Relaxed point defects in Cu2ZnSiTe2S2 (Fmm2)

Each is one defect in a periodic cell, named by the atoms that it adds and removes. Nearby atoms may have rearranged, and its site needn't be the most stable one. Unless it was free, the lattice is the bulk crystal's, which may come from another functional.

One interstitial Si atom (Cu12S12Si7Te12Zn6, charge +3, atomic moments summing to 0.7 μB), loosely relaxed in r2SCAN:
49
Lattice="-3.9277 8.046 5.5754 -3.9277 8.046 -5.5754 -7.8554 -8.046 0" pbc="T T T"
S -5.785 8.059 -4.561
S -9.603 -0.01 -4.467
S -10.232 3.941 -4.442
Si -9.833 6.065 -3.366
Si -12.083 3.9 -3.303
Si -7.53 8.167 -3.328
Zn -11.656 -0.003 -3.225
Si -7.819 -0.03 -3.21
Si -3.755 3.993 -3.215
Zn -7.026 3.854 -2.877
Te -7.774 6.092 -1.756
Te -11.831 2.06 -1.662
Te -11.876 5.979 -1.717
Te -3.983 5.967 -1.675
Te -7.827 9.991 -1.676
Te -7.907 -1.949 -1.622
Te -7.931 1.887 -1.603
Te -3.934 2.061 -1.647
Cu -5.901 -2.016 -0.106
Cu -1.95 2.012 -0.078
Cu -5.931 2.095 -0.065
Cu -9.912 -1.997 -0.036
Cu -9.928 2.094 0.036
Cu -9.823 6.043 -0.035
Cu -9.747 9.985 0.033
Cu -5.911 10.066 -0.028
Cu -9.682 14.057 -0.009
Cu -13.857 6.041 0.107
Cu -5.829 6.056 0.121
S -10.218 0.038 1.014
S -2.03 4.005 1.018
S -9.421 12.015 1.027
S -5.437 0.09 1.089
S -6.114 4.042 1.098
S -9.662 4.065 1.097
S -9.956 8.008 1.109
S -5.883 8.073 1.122
S -5.908 12.062 1.106
Zn -4.046 3.987 2.316
Zn -11.714 4.035 2.367
Si -7.886 4.051 2.372
Zn -7.925 8.018 2.411
Si -4.1 8.063 2.354
Zn -8.703 0.141 2.693
Te -11.759 1.961 3.907
Te -3.881 6.069 3.868
Te -7.79 2.116 3.963
Te -7.776 5.954 3.998
Cu -9.786 1.953 5.53

One interstitial Si atom (Cu12S12Si7Te12Zn6, charge +1, atomic moments summing to 0.5 μB), loosely relaxed in r2SCAN:
49
Lattice="-3.9277 8.046 5.5754 -3.9277 8.046 -5.5754 -7.8554 -8.046 0" pbc="T T T"
Cu -5.884 6.032 -5.564
S -9.966 3.547 -4.469
S -5.707 3.987 -4.481
S -5.554 8.077 -4.523
S -9.535 -0.082 -4.403
Zn -7.822 3.856 -3.256
Si -7.334 8.298 -3.345
Si -11.759 3.827 -3.216
Si -3.899 4.042 -3.244
Si -7.756 -0.058 -3.126
Zn -11.516 -0.025 -3.102
Te -8.043 6.199 -2.023
Te -3.826 2.148 -1.662
Te -7.951 -2.037 -1.629
Te -11.749 5.771 -1.557
Te -4.062 5.947 -1.596
Te -7.767 10.053 -1.625
Te -7.783 1.887 -1.539
Te -11.751 2.003 -1.518
Cu -1.803 2.027 -0.067
Cu -5.799 2.439 -0.078
Cu -13.817 6.096 -0.075
Cu -6.138 6.148 -0.096
Cu -6.138 -2.523 0.042
Cu -9.95 -2.066 0.035
Cu -5.901 10.128 0.046
Cu -9.785 1.969 0.096
Cu -9.762 6.029 0.067
Cu -9.813 10.018 0.072
S -4.925 0.49 0.787
S -9.619 -4.077 1.116
S -10.2 -0.054 1.133
S -9.612 4.016 1.123
S -6.008 8.092 1.106
S -6.054 12.159 1.077
S -6.089 4.251 1.164
S -9.915 8.015 1.161
Si -6.143 -1.07 1.806
Zn -11.775 4.046 2.253
Zn -3.903 4.018 2.309
Si -4.201 8.041 2.277
Si -7.865 4.035 2.434
Zn -7.966 7.991 2.544
Zn -9.204 -0.154 3.259
Te -7.584 1.882 3.699
Te -11.716 1.948 3.812
Te -4.002 6.105 3.871
Te -7.965 5.896 4.123
Cu -9.609 1.656 5.252

S in place of one Cu atom (Cu11S13Si6Te12Zn6, charge +1), loosely relaxed in r2SCAN:
48
Lattice="-3.9277 8.046 5.5754 -3.9277 8.046 -5.5754 -7.8554 -8.046 0" pbc="T T T"
S -10.448 0.731 -4.812
S -10.03 4.136 -4.466
S -5.762 4.063 -4.471
Zn -7.948 4.045 -3.284
Zn -4.295 8.235 -3.308
Si -7.434 -0.057 -3.168
Si -11.769 4.137 -3.213
Si -3.954 4.082 -3.236
Si -7.993 8.102 -3.218
Te -3.852 6.105 -1.755
Te -7.852 1.941 -1.73
Te -7.821 6.117 -1.706
Te -7.922 10.05 -1.667
Te -7.643 -2.028 -1.626
Te -11.836 2.183 -1.627
Te -3.926 2.157 -1.638
Te -11.77 6.094 -1.644
Cu -13.729 5.742 -0.153
Cu -9.751 -1.952 -0.097
Cu -9.835 2.012 -0.052
Cu -5.93 2.071 -0.058
Cu -5.812 6.037 -0.106
Cu -9.755 6.083 -0.062
Cu -9.937 10.147 -0.097
Cu -2.011 -1.971 0.011
Cu -1.945 2.129 -0.046
Cu -5.954 9.984 -0.045
Cu -5.771 -1.925 0.078
S -2.343 0.092 1.029
S -9.592 4.043 1.018
S -9.717 8.117 1.035
S -9.65 -3.93 1.104
S -9.961 0.025 1.087
S -5.855 0.092 1.126
S -6.03 4.076 1.07
S -5.676 8.005 1.069
S -6.063 11.94 1.125
S -13.194 7.293 1.509
Zn -11.697 3.998 2.243
Si -11.762 0.032 2.345
Si -7.827 4.03 2.333
Zn -3.924 4.047 2.3
Zn -7.69 8.157 2.325
Zn -7.917 0.165 2.408
Te -11.773 2.006 3.875
Te -7.83 6.047 3.885
Te -3.976 6.088 3.931
Te -8.081 2.206 3.994

S in place of one Zn atom (Cu12S13Si6Te12Zn5, charge +2), loosely relaxed in r2SCAN:
48
Lattice="-3.9277 8.046 5.5754 -3.9277 8.046 -5.5754 -7.8554 -8.046 0" pbc="T T T"
Cu -9.81 2.007 -5.563
S -9.965 4.027 -4.5
S -5.749 4.055 -4.529
Si -7.68 0.006 -3.359
Si -11.756 3.996 -3.276
Zn -7.85 4.068 -3.261
Si -3.969 4.071 -3.301
Si -7.989 8.054 -3.292
S -4.256 8.035 -2.829
Te -7.838 -1.949 -1.751
Te -7.817 1.96 -1.751
Te -7.789 6.118 -1.706
Te -7.795 9.984 -1.7
Te -4.008 2.213 -1.611
Te -11.758 5.83 -1.574
Te -11.709 2.03 -1.533
Te -3.841 6.015 -1.524
Cu -9.766 10.079 -0.068
Cu -9.676 -1.986 0.035
Cu -5.991 -1.99 -0.014
Cu -9.681 1.958 0.005
Cu -5.998 2.018 0.018
Cu -2.023 2.039 -0.039
Cu -13.759 6.038 0.008
Cu -9.716 6.041 -0.029
Cu -5.865 6.068 0.019
Cu -5.876 10.042 0.013
S -2.503 0.031 0.848
S -13.287 8.037 0.967
S -9.65 -4.025 1.112
S -5.909 -0.004 1.118
S -9.653 3.988 1.077
S -6.067 4.05 1.106
S -9.752 8.067 1.063
S -5.719 8.051 1.148
S -6.068 12.071 1.1
S -9.944 -0.008 1.166
Zn -11.76 3.976 2.337
Si -11.775 0.002 2.409
Si -7.871 3.998 2.353
Zn -3.978 4.025 2.378
Zn -7.799 8.092 2.407
Zn -7.887 -0.071 2.467
Te -7.86 2.071 3.949
Te -7.933 5.961 3.931
Te -11.794 1.957 3.965
Te -3.949 6.088 3.953
Cu -5.967 6.072 5.517

S in place of one Si atom (Cu12S13Si5Te12Zn6, charge +1, atomic moments summing to 0.8 μB), relaxed in r2SCAN:
48
Lattice="-3.9277 8.046 5.5754 -3.9277 8.046 -5.5754 -7.8554 -8.046 0" pbc="T T T"
Cu -9.759 2.013 -5.529
Cu -5.848 6.023 -5.538
S -10.021 4.028 -4.477
S -9.692 -0.009 -4.4
S -5.71 4.008 -4.441
S -5.977 8.047 -4.426
Zn -7.864 4.018 -3.3
Si -7.884 -0.032 -3.192
Si -11.805 4.02 -3.176
Si -3.925 4.027 -3.162
Si -7.813 8.067 -3.225
Zn -3.932 8.043 -3.111
Te -7.779 -2.047 -1.697
Te -7.765 1.978 -1.691
Te -11.803 6.009 -1.656
Te -7.947 6.07 -1.711
Te -7.927 10.063 -1.699
Te -3.875 2.043 -1.644
Te -11.758 2.091 -1.566
Te -3.899 5.964 -1.559
Cu -6.006 6.066 -0.08
Cu -5.986 10.048 -0.072
Cu -9.679 -1.994 -0.016
Cu -5.832 -2.013 -0.029
Cu -9.675 1.996 -0.029
Cu -5.833 2.041 -0.014
Cu -1.919 2.02 0.027
Cu -9.872 6.012 0.002
Cu -9.874 10.072 0.003
Cu -13.688 6.026 0.073
S -9.473 0.003 0.891
S -6.237 8.053 0.876
S -9.654 -4.017 1.117
S -5.616 0.003 1.05
S -9.635 4.005 1.095
S -6.058 4.055 1.081
S -10.068 8.041 1.082
S -6.067 12.053 1.112
Zn -7.695 0.005 2.248
Zn -11.785 3.923 2.306
Zn -3.953 4.096 2.304
Zn -8.022 8.043 2.289
Si -7.847 4.031 2.367
S -4.309 8.011 2.552
Te -7.865 2.053 3.906
Te -7.783 5.994 3.923
Te -11.734 1.894 4.005
Te -3.885 6.111 4.025

Te in place of one Cu atom (Cu11S12Si6Te13Zn6, charge +3), loosely relaxed in r2SCAN:
48
Lattice="-3.9277 8.046 5.5754 -3.9277 8.046 -5.5754 -7.8554 -8.046 0" pbc="T T T"
Te -10.005 1.935 -5.001
S -5.644 4.01 -4.48
S -9.638 -0.518 -4.304
Si -7.907 8.072 -3.256
Si -7.784 -0.137 -3.195
Si -3.87 3.991 -3.2
Zn -7.676 4.055 -3.181
Si -11.885 4.17 -3.227
Zn -4.16 7.965 -3.207
Te -11.842 2.089 -1.77
Te -7.93 1.901 -1.723
Te -7.855 6.141 -1.658
Te -7.831 10.031 -1.685
Te -7.822 -2.027 -1.599
Te -3.988 2.061 -1.639
Te -3.929 5.949 -1.646
Te -11.801 6.052 -1.611
Cu -5.84 -1.77 -0.113
Cu -9.92 2.016 -0.107
Cu -5.991 2.079 -0.065
Cu -13.762 5.744 -0.094
Cu -9.84 -1.959 -0.035
Cu -2.028 2.053 -0.021
Cu -9.8 5.999 -0.03
Cu -5.896 6.08 -0.026
Cu -5.907 9.985 -0.044
Cu -9.828 14.064 -0.002
Cu -9.691 10.022 0.066
S -2.198 0.015 1.045
S -6.061 4.066 1.041
S -9.706 -3.977 1.058
S -9.937 0.04 1.08
S -5.784 0.111 1.103
S -9.633 3.977 1.058
S -9.944 7.998 1.102
S -5.684 8.027 1.109
S -6.1 -3.588 1.21
S -5.979 11.926 1.163
Si -11.723 -0.054 2.324
Si -7.828 4.046 2.307
Zn -11.658 4.05 2.301
Zn -3.965 4.051 2.264
Zn -7.814 8.066 2.345
Zn -7.881 0.052 2.354
Te -11.862 1.947 3.878
Te -7.663 2.127 3.929
Te -7.813 5.988 3.89
Te -3.941 6.057 3.912

Te in place of one Cu atom (Cu11S12Si6Te13Zn6, charge +1), relaxed in r2SCAN:
48
Lattice="-3.9277 8.046 5.5754 -3.9277 8.046 -5.5754 -7.8554 -8.046 0" pbc="T T T"
Te -9.266 3.019 -4.849
S -6.054 8.004 -4.512
Zn -11.727 -0.018 -3.333
Si -7.861 -0.132 -3.219
Zn -7.371 3.866 -3.238
Si -3.762 3.965 -3.22
Si -12.256 4.148 -3.153
Si -7.838 7.991 -3.247
Te -11.741 2.099 -1.795
Te -7.936 5.963 -1.77
Te -7.945 -2.068 -1.669
Te -3.847 2.029 -1.652
Te -3.989 5.973 -1.739
Te -7.813 9.914 -1.65
Te -7.771 1.83 -1.623
Te -11.967 6.037 -1.521
Cu -6.008 -1.615 -0.169
Cu -9.962 -2.051 -0.055
Cu -1.825 1.944 -0.109
Cu -9.806 1.992 -0.067
Cu -9.859 5.971 -0.07
Cu -6.011 6.039 -0.123
Cu -5.797 9.953 -0.1
Cu -5.796 2.088 -0.016
Cu -9.74 9.926 0.004
Cu -9.802 14.03 -0.008
Cu -13.92 5.898 0.095
S -10.042 -0.024 1.023
S -2.089 3.961 1.025
S -9.393 11.976 1.02
S -9.68 3.974 1.076
S -6.122 4.072 1.071
S -13.526 7.894 1.078
S -9.955 7.945 1.115
S -5.759 7.975 1.061
S -5.91 11.927 1.121
S -5.762 0.167 1.188
S -6.552 -3.102 1.529
Zn -8.051 -0.038 2.331
Zn -4.107 3.915 2.324
Si -7.903 4.055 2.332
Zn -7.838 8.007 2.341
Si -3.976 7.988 2.326
Zn -11.72 3.851 2.395
Te -7.725 2.065 3.866
Te -3.963 6.002 3.864
Te -11.549 1.789 3.952
Te -7.876 5.971 3.965

Te in place of one Cu atom (Cu11S12Si6Te13Zn6, charge +2, atomic moments summing to 0.7 μB), loosely relaxed in r2SCAN:
48
Lattice="-3.9277 8.046 5.5754 -3.9277 8.046 -5.5754 -7.8554 -8.046 0" pbc="T T T"
Te -9.969 1.892 -4.864
S -5.672 4.012 -4.484
S -9.602 -0.543 -4.252
Si -7.744 -0.148 -3.176
Zn -7.693 4.02 -3.157
Si -3.878 3.99 -3.225
Si -11.89 4.189 -3.224
Zn -4.186 8.001 -3.177
Si -7.9 8.072 -3.249
Te -11.798 2.118 -1.756
Te -7.891 1.881 -1.673
Te -3.961 2.06 -1.663
Te -3.925 5.942 -1.655
Te -7.863 6.131 -1.672
Te -7.844 10.025 -1.678
Te -7.799 -2.06 -1.606
Te -11.809 6.068 -1.608
Cu -5.837 -1.774 -0.1
Cu -9.898 2.012 -0.066
Cu -5.95 2.078 -0.058
Cu -13.783 5.767 -0.107
Cu -5.904 6.055 -0.053
Cu -5.901 9.976 -0.068
Cu -9.826 -1.978 -0.048
Cu -1.983 -2.022 0
Cu -2.005 2.056 -0.043
Cu -9.807 6.026 -0.033
Cu -9.761 10.047 0.009
S -2.197 0.027 1.041
S -9.624 4.001 1.04
S -9.719 -3.984 1.067
S -9.948 0.021 1.071
S -5.777 0.114 1.112
S -6.046 4.064 1.054
S -9.92 8.024 1.095
S -5.688 8.013 1.065
S -5.995 11.929 1.122
S -6.113 -3.592 1.226
Si -11.747 -0.039 2.311
Zn -11.667 4.016 2.277
Zn -3.967 4.049 2.3
Si -7.832 4.056 2.305
Zn -7.795 8.062 2.315
Zn -7.888 0.065 2.35
Te -11.85 1.944 3.837
Te -7.76 2.14 3.925
Te -7.818 6.005 3.881
Te -3.958 6.077 3.909

Te in place of one Zn atom (Cu12S12Si6Te13Zn5, charge +2), relaxed in r2SCAN:
48
Lattice="-3.9277 8.046 5.5754 -3.9277 8.046 -5.5754 -7.8554 -8.046 0" pbc="T T T"
S -9.968 4.039 -4.485
S -5.735 4.04 -4.492
Te -4.128 8.002 -3.525
Si -7.623 0.005 -3.253
Si -3.935 3.98 -3.287
Si -11.766 4.064 -3.267
Zn -7.857 4.026 -3.231
Si -8.127 8.05 -3.196
Te -7.861 -1.945 -1.699
Te -7.845 1.95 -1.692
Te -7.827 6.1 -1.679
Te -7.829 9.999 -1.67
Te -11.753 2.101 -1.618
Te -3.985 2.144 -1.608
Te -11.733 5.902 -1.591
Te -3.872 5.935 -1.61
Cu -9.763 -1.988 0.036
Cu -5.98 -1.993 -0.009
Cu -1.986 -1.983 -0.019
Cu -9.785 1.99 0.01
Cu -5.988 2.031 0.03
Cu -1.99 2.042 -0.029
Cu -13.707 6.027 0.029
Cu -9.734 6.032 0.012
Cu -5.874 6.082 -0.005
Cu -5.875 10.031 0.001
Cu -13.685 10.081 0.001
Cu -9.771 10.068 -0.018
S -2.588 0.03 0.913
S -13.221 8.053 0.986
S -9.681 -4.011 1.124
S -9.991 0.002 1.144
S -5.955 0.001 1.115
S -9.655 3.995 1.107
S -6.044 4.065 1.097
S -5.706 8.049 1.144
S -9.746 8.057 1.107
S -6.027 12.05 1.109
Si -11.782 0.002 2.415
Zn -7.963 -0.028 2.437
Zn -11.737 3.991 2.388
Si -7.846 4.013 2.359
Zn -3.988 4.046 2.389
Zn -7.756 8.053 2.429
Te -7.82 2.083 3.937
Te -11.761 1.943 3.988
Te -7.895 5.945 3.952
Te -3.909 6.105 3.981

Cu in place of one S atom (Cu13S11Si6Te12Zn6, charge +1), relaxed in r2SCAN:
48
Lattice="-3.9277 8.046 5.5754 -3.9277 8.046 -5.5754 -7.8554 -8.046 0" pbc="T T T"
Cu -5.968 6.017 -5.526
S -5.698 4.007 -4.459
S -6.138 8.049 -4.468
S -10.007 4.127 -4.389
Si -7.88 -0.002 -3.358
Zn -3.965 8.029 -3.442
Si -11.84 4.03 -3.179
Zn -7.801 4.006 -3.166
Si -3.918 4.001 -3.191
Si -7.91 8.052 -3.179
Te -7.856 -1.905 -1.687
Te -7.813 1.899 -1.689
Te -11.74 1.994 -1.731
Te -3.909 6.036 -1.728
Te -3.95 2.075 -1.615
Te -11.779 5.975 -1.56
Te -7.851 6.089 -1.626
Te -7.813 10.012 -1.629
Cu -5.914 -5.69 -0.138
Cu -9.837 -2.006 -0.068
Cu -9.782 2.009 -0.061
Cu -13.843 5.736 -0.141
Cu -5.948 -1.954 0.018
Cu -2.016 2.033 0.045
Cu -9.78 6.009 0.035
Cu -5.857 6.043 -0.021
Cu -9.744 10.039 0.022
Cu -5.814 10.032 -0.035
Cu -5.902 2.02 0.059
Cu -13.612 8.073 0.771
S -9.685 -3.994 1.107
S -9.94 0.001 1.096
S -9.651 3.969 1.126
S -6.053 4.044 1.121
S -9.891 8.031 1.088
S -5.68 8.031 1.116
S -5.794 0.015 1.176
S -5.985 11.986 1.181
Si -11.729 -0.007 2.35
Zn -7.911 -0.012 2.404
Zn -11.713 4.019 2.443
Si -7.861 4.033 2.385
Zn -3.922 4.017 2.351
Zn -7.847 8.053 2.365
Te -4.005 6.103 3.939
Te -11.802 1.904 3.986
Te -7.805 2.067 3.99
Te -7.896 5.979 3.951

Cu in place of one S atom (Cu13S11Si6Te12Zn6, charge -1), loosely relaxed in r2SCAN:
48
Lattice="-3.9277 8.046 5.5754 -3.9277 8.046 -5.5754 -7.8554 -8.046 0" pbc="T T T"
Cu -5.845 6.002 -5.538
S -6.14 8.023 -4.49
S -5.662 3.988 -4.441
S -10.002 4.171 -4.338
Zn -11.451 -0.338 -3.851
Si -7.584 0.089 -3.494
Zn -7.759 3.988 -3.155
Si -3.888 3.989 -3.15
Si -7.895 8.029 -3.237
Si -11.819 4.027 -3.103
Te -7.835 -1.842 -1.781
Te -11.719 1.884 -1.848
Te -7.792 1.898 -1.689
Te -3.943 6.017 -1.689
Te -7.885 6.089 -1.659
Te -7.8 10.018 -1.721
Te -3.921 2.062 -1.563
Te -11.941 5.976 -1.398
Cu -5.989 -5.59 -0.163
Cu -9.812 -1.977 -0.097
Cu -9.842 2.023 -0.092
Cu -5.776 10.042 -0.128
Cu -5.986 -1.948 -0.031
Cu -5.949 1.99 0.037
Cu -9.818 6.032 0.017
Cu -5.909 6.04 -0.019
Cu -9.68 10.041 -0.003
Cu -1.973 2.028 0.079
Cu -14.194 6.03 0.142
Cu -13.26 8.159 0.686
S -9.607 -3.969 1.08
S -9.891 0.02 1.095
S -9.645 3.969 1.112
S -6.09 4.022 1.11
S -9.526 8.044 1.115
S -5.658 8.059 1.078
S -6.05 12.027 1.114
S -5.837 0.001 1.183
Zn -3.902 3.976 2.219
Si -11.706 -0.004 2.31
Si -7.865 3.994 2.401
Zn -11.769 4.072 2.364
Zn -7.892 -0.063 2.486
Zn -7.622 8.018 2.451
Te -4.017 6.043 3.763
Te -11.832 1.946 3.894
Te -7.852 5.919 4.003
Te -7.829 2.04 4.066

Cu in place of one S atom (Cu13S11Si6Te12Zn6, charge -3), loosely relaxed in r2SCAN:
48
Lattice="-3.9277 8.046 5.5754 -3.9277 8.046 -5.5754 -7.8554 -8.046 0" pbc="T T T"
Cu -5.993 5.997 -5.537
S -6.187 8.041 -4.467
S -5.72 3.99 -4.394
S -10.032 4.105 -4.28
Zn -11.261 -0.095 -3.925
Si -7.581 -0.048 -3.363
Si -7.933 8.083 -3.221
Si -11.84 4.025 -3.073
Zn -7.803 3.983 -3.093
Si -3.931 4.007 -3.145
Te -11.841 1.866 -1.847
Te -3.861 6.125 -1.83
Te -7.932 10.078 -1.689
Te -7.781 -1.92 -1.615
Te -7.847 1.881 -1.626
Te -3.947 2.034 -1.602
Te -7.891 6.129 -1.634
Te -11.956 5.989 -1.451
Cu -5.793 6.167 -0.159
Cu -9.845 -1.945 -0.071
Cu -9.969 2.046 -0.116
Cu -5.895 10.054 -0.101
Cu -9.863 6.065 0.013
Cu -6.357 -5.842 0.136
Cu -5.86 -1.989 0.058
Cu -2.009 2.038 0.065
Cu -5.963 2.079 0.068
Cu -14.13 6.081 0.132
Cu -9.757 9.991 0.133
Cu -13.049 8.182 0.618
S -5.755 4.191 0.932
S -9.882 4.009 1.038
S -9.618 -3.96 1.11
S -9.938 0.053 1.125
S -5.684 8.078 1.101
S -6.119 12.069 1.096
S -5.869 0.041 1.201
S -9.511 7.983 1.238
Si -7.82 3.574 2.147
Zn -3.878 4.076 2.211
Si -11.746 0.04 2.34
Zn -11.847 4.152 2.291
Zn -7.928 0.075 2.562
Zn -7.604 7.835 2.562
Te -11.91 2.038 3.826
Te -4.048 6.118 3.843
Te -7.869 5.649 3.931
Te -8.059 1.808 4.501

Cu in place of one Te atom (Cu13S12Si6Te11Zn6, charge +1), relaxed in r2SCAN:
48
Lattice="-3.9277 8.046 5.5754 -3.9277 8.046 -5.5754 -7.8554 -8.046 0" pbc="T T T"
S -9.624 0.011 -4.534
S -10.011 3.955 -4.502
S -5.733 4.041 -4.468
S -6.058 8.092 -4.489
Zn -11.621 0.216 -3.254
Si -11.846 3.726 -3.258
Zn -7.915 4.044 -3.265
Si -7.869 8.022 -3.282
Si -7.852 0.009 -3.237
Si -3.95 4.101 -3.208
Cu -5.12 10.049 -2.29
Te -7.857 -1.917 -1.654
Te -8.058 1.971 -1.688
Te -11.792 5.732 -1.667
Te -7.894 6.111 -1.677
Te -3.932 6.13 -1.689
Te -7.691 10.04 -1.716
Te -4.011 2.133 -1.65
Cu -9.855 -1.982 -0.067
Cu -6.052 2.01 -0.073
Cu -5.911 6.048 -0.058
Cu -5.926 -2.044 0.03
Cu -1.983 -1.987 -0.001
Cu -2.011 2.041 -0.047
Cu -13.742 6.045 -0.05
Cu -9.868 6.032 -0.03
Cu -9.706 10.079 0.031
Cu -6.003 10.046 0.215
Cu -9.592 1.975 0.336
S -9.691 -3.984 1.007
S -9.989 -0.044 1.136
S -5.761 -0.01 1.087
S -6.042 4.038 1.061
S -5.734 8.017 1.117
S -9.964 8.052 1.098
S -6.044 12.111 1.125
S -9.637 4.044 1.157
Zn -3.913 4.112 2.24
Zn -7.848 -0.156 2.404
Zn -11.787 4.034 2.405
Si -7.805 4.025 2.369
Si -3.937 8.047 2.391
Zn -7.879 8.068 2.387
Te -11.758 1.95 3.943
Te -7.706 2.015 3.897
Te -3.951 6.092 3.93
Te -7.871 5.969 3.951
Cu -9.699 2.019 5.468

Cu in place of one Te atom (Cu13S12Si6Te11Zn6, charge -1), relaxed in r2SCAN:
48
Lattice="-3.9277 8.046 5.5754 -3.9277 8.046 -5.5754 -7.8554 -8.046 0" pbc="T T T"
Cu -5.918 6.054 -5.547
S -9.672 0.049 -4.5
S -6.055 8.108 -4.5
S -5.881 4.025 -4.429
Si -11.778 3.701 -3.369
Si -7.892 -0.004 -3.227
Zn -11.814 0.476 -3.182
Zn -7.992 3.962 -3.185
Si -4.076 4.157 -3.207
Si -7.833 8.067 -3.222
Te -7.85 -2.115 -1.875
Te -4.091 2.158 -1.652
Te -7.881 6.094 -1.668
Te -3.931 6.213 -1.71
Te -8.226 1.887 -1.574
Cu -11.69 2.341 -1.614
Te -11.789 5.674 -1.624
Te -7.493 9.954 -1.56
Cu -9.771 -1.995 -0.139
Cu -5.978 -1.965 -0.102
Cu -6.114 2.014 -0.057
Cu -2.049 2.039 -0.115
Cu -9.627 10.093 -0.07
Cu -5.861 6.035 -0.048
Cu -13.741 6.077 0.017
Cu -9.84 6.083 0.005
Cu -5.165 10.125 0.332
Cu -10.494 2.055 0.396
S -9.66 -4.011 1.003
S -6.051 -4.009 0.991
S -5.746 -0.012 1.114
S -9.396 4.042 1.066
S -5.874 4.027 1.113
S -9.982 8.101 1.115
S -6.266 12.107 1.084
S -9.947 -0.083 1.187
S -5.736 8.006 1.175
Zn -11.78 3.714 1.91
Si -7.683 4.032 2.347
Zn -7.819 -0.192 2.447
Zn -3.799 3.955 2.392
Si -3.926 7.952 2.403
Zn -7.877 8.084 2.383
Te -11.776 1.926 3.897
Te -7.7 2.021 3.886
Te -7.839 5.979 3.936
Te -3.932 6.034 3.979
Cu -9.738 2.032 5.448

Cu in place of one Te atom (Cu13S12Si6Te11Zn6, charge -3), loosely relaxed in r2SCAN:
48
Lattice="-3.9277 8.046 5.5754 -3.9277 8.046 -5.5754 -7.8554 -8.046 0" pbc="T T T"
Cu -5.988 6.065 -5.482
S -9.482 0.089 -4.482
S -10.101 4.073 -4.472
S -5.986 3.995 -4.436
Si -7.855 8.121 -3.301
Si -7.725 0.054 -3.184
Si -11.99 3.831 -3.234
Zn -8.077 4.021 -3.182
Si -4.169 4.056 -3.205
Zn -10.893 0.519 -2.619
Te -7.868 -2.039 -1.87
Cu -12.42 2.173 -1.853
Te -4.09 6.134 -1.865
Te -7.924 6.184 -1.698
Te -8.11 1.957 -1.559
Te -4.042 2.102 -1.623
Te -11.834 5.882 -1.599
Te -7.447 10.033 -1.623
Cu -9.921 -1.918 -0.334
Cu -11.066 1.08 -0.292
Cu -1.979 2.144 -0.078
Cu -5.893 6.054 -0.056
Cu -9.609 10.127 -0.111
Cu -6.105 -1.943 -0.02
Cu -6.035 2.057 -0.042
Cu -9.849 6.188 -0.01
Cu -13.749 6.053 0.133
Cu -5.495 10.07 0.38
S -9.751 -3.85 0.938
S -2.245 0.106 1.017
S -9.292 4.165 0.963
S -5.832 0.046 1.146
S -5.875 4.074 1.134
S -9.842 8.17 1.125
S -10.05 -0.197 1.241
Zn -11.313 2.995 1.168
S -6.357 12.082 1.158
S -5.784 7.946 1.263
Si -7.699 4.092 2.348
Zn -3.791 4.091 2.364
Zn -7.869 -0.079 2.46
Zn -7.856 8.035 2.472
Si -3.967 7.973 2.518
Te -11.74 2.055 3.825
Te -7.733 2.094 3.9
Te -7.908 5.957 4.002
Te -3.974 6.065 4.103
Cu -9.777 2.099 5.5

Cu in place of one Te atom (Cu13S12Si6Te11Zn6, charge -2, atomic moments summing to 0.7 μB), loosely relaxed in r2SCAN:
48
Lattice="-3.9277 8.046 5.5754 -3.9277 8.046 -5.5754 -7.8554 -8.046 0" pbc="T T T"
Cu -5.977 6.064 -5.483
S -9.572 0.089 -4.481
S -10.078 4.062 -4.504
S -5.979 4.016 -4.402
Si -11.928 3.813 -3.279
Si -7.831 8.112 -3.294
Si -7.81 0.029 -3.171
Si -4.135 4.092 -3.23
Zn -8.095 3.999 -3.139
Zn -11.165 0.481 -2.751
Te -7.859 -2.078 -1.884
Cu -12.405 2.261 -1.776
Te -4.029 6.124 -1.76
Te -7.912 6.178 -1.693
Te -4.092 2.148 -1.621
Te -11.834 5.836 -1.607
Te -7.454 10.015 -1.6
Te -8.218 1.916 -1.514
Cu -10.783 1.271 -0.372
Cu -9.829 -1.982 -0.258
Cu -2.019 2.094 -0.1
Cu -9.627 10.151 -0.091
Cu -6.082 -1.937 -0.04
Cu -6.093 2.041 -0.031
Cu -5.909 6.041 -0.047
Cu -9.859 6.233 -0.024
Cu -13.757 6.073 0.103
Cu -5.404 10.056 0.412
S -9.727 -3.916 0.955
S -2.183 0.095 1.05
S -9.29 4.208 0.962
S -5.81 0.031 1.143
S -5.879 4.059 1.141
S -9.923 8.193 1.14
S -6.329 12.09 1.13
S -10.031 -0.182 1.202
Zn -11.275 3.039 1.247
S -5.799 7.945 1.251
Si -7.699 4.103 2.357
Zn -3.789 4.061 2.373
Zn -7.865 -0.095 2.453
Si -3.972 7.942 2.476
Zn -7.903 8.071 2.462
Te -11.761 2.024 3.789
Te -7.734 2.094 3.895
Te -7.887 5.982 4.001
Te -3.975 6.055 4.072
Cu -9.795 2.086 5.463
